Relaxed crystal structures

CoMn2O6 (C2/m), relaxed in r2SCAN+U:
{"group": "C2/m", "cell": {"a": 13.272, "b": 2.875, "c": 4.454, "beta": 94.33}, "sites": [["Co", "2a", 0, 0, 0], ["Mn", "4i", 0.3432, 0, 0.4675], ["O", "4i", 0.2321, 0, 0.7177], ["O", "4i", 0.0906, 0, 0.3295], ["O", "4i", 0.4311, 0, 0.1582]]}

Mn2CrO6 (Cm), relaxed in r2SCAN+U:
{"group": "Cm", "cell": {"a": 13.647, "b": 2.889, "c": 4.481, "beta": 90.94}, "sites": [["Mn", "2a", 0, 0, 0], ["Cr", "2a", 0.3437, 0, 0.4906], ["Mn", "2a", 0.6589, 0, 0.5069], ["O", "2a", 0.223, 0, 0.7017], ["O", "2a", 0.7744, 0, 0.2885], ["O", "2a", 0.0999, 0, 0.2976], ["O", "2a", 0.8965, 0, 0.7134], ["O", "2a", 0.4379, 0, 0.2017], ["O", "2a", 0.5581, 0, 0.8025]]}

Mn2CrO6 (P1), relaxed in r2SCAN+U:
{"group": "P1", "cell": {"a": 2.889, "b": 4.49, "c": 6.987, "alpha": 91.31, "beta": 102.55, "gamma": 90.19}, "sites": [["Mn", "1a", 0, 0, 0], ["Cr", "1a", 0.3684, 0.4873, 0.6853], ["Mn", "1a", 0.6667, 0.5096, 0.3165], ["O", "1a", 0.2366, 0.7038, 0.4472], ["O", "1a", 0.7913, 0.2877, 0.5454], ["O", "1a", 0.103, 0.3018, 0.1969], ["O", "1a", 0.8991, 0.7013, 0.7965], ["O", "1a", 0.4356, 0.1924, 0.873], ["O", "1a", 0.5621, 0.8054, 0.1182]]}

Mn2CrO6 (P1), relaxed in r2SCAN+U:
{"group": "P1", "cell": {"a": 5.773, "b": 4.485, "c": 6.97, "alpha": 92.19, "beta": 102.15, "gamma": 89.95}, "sites": [["Cr", "1a", 0, 0, 0], ["Mn", "1a", 0.5041, 0.0016, 0.0037], ["Cr", "1a", 0.177, 0.484, 0.6901], ["Mn", "1a", 0.672, 0.4825, 0.682], ["Mn", "1a", 0.3313, 0.5204, 0.319], ["Mn", "1a", 0.8301, 0.5186, 0.3193], ["O", "1a", 0.1146, 0.7071, 0.4551], ["O", "1a", 0.6158, 0.716, 0.4555], ["O", "1a", 0.3936, 0.2883, 0.5455], ["O", "1a", 0.8843, 0.2891, 0.5472], ["O", "1a", 0.0512, 0.3101, 0.1983], ["O", "1a", 0.5495, 0.3106, 0.1991], ["O", "1a", 0.4508, 0.6984, 0.8014], ["O", "1a", 0.9524, 0.6968, 0.8061], ["O", "1a", 0.2224, 0.1933, 0.8724], ["O", "1a", 0.7177, 0.1941, 0.8781], ["O", "1a", 0.2857, 0.8125, 0.1253], ["O", "1a", 0.7782, 0.8113, 0.1268]]}

Mn2TeO6 (P21/c), relaxed in r2SCAN+U:
{"group": "P2_1/n", "cell": {"a": 4.577, "b": 4.573, "c": 9.278, "beta": 93.43}, "sites": [["Te", "2a", 0, 0, 0], ["Mn", "4e", 0.0026, -0.0163, 0.334], ["O", "4e", 0.2972, 0.2976, 0.0061], ["O", "4e", 0.2978, 0.2935, 0.3444], ["O", "4e", 0.688, 0.6782, 0.336]]}
